Relaxed point defects in TiSi2 (Fddd)

Each is one defect in a periodic cell, named by the atoms that it adds and removes. Nearby atoms may have rearranged, and its site needn't be the most stable one. Unless it was free, the lattice is the bulk crystal's, which may come from another functional.

One interstitial H atom (HSi12Ti6), relaxed in r2SCAN with the lattice free:
19
Lattice="4.1291 -0.0045 -4.2724 8.2624 0.0069 0.004 20.6499 -7.1597 -0.0035" pbc="T T T"
Ti 33.016 -7.156 -4.256
Si 17.848 -4.762 -4.258
Ti 16.5 -2.376 -4.26
Ti 20.645 -4.77 -4.248
H 31.488 -6.988 -3.237
Ti 10.298 -1.191 -2.152
Ti 26.818 -5.965 -2.124
Si 21.311 -5.937 -2.094
Si 24.108 -5.878 -2.109
Ti 14.438 -3.588 -2.136
Si 17.239 -3.562 -2.124
Si 19.911 -3.563 -2.125
Si 7.497 -1.192 -2.12
Si 13.126 -1.228 -2.144
Si 23.382 -7.148 -0.007
Si 19.299 -4.73 -0.013
Si 9.584 -2.386 0
Si 15.169 -2.407 -0.003
Si 5.287 -0.008 -0.037
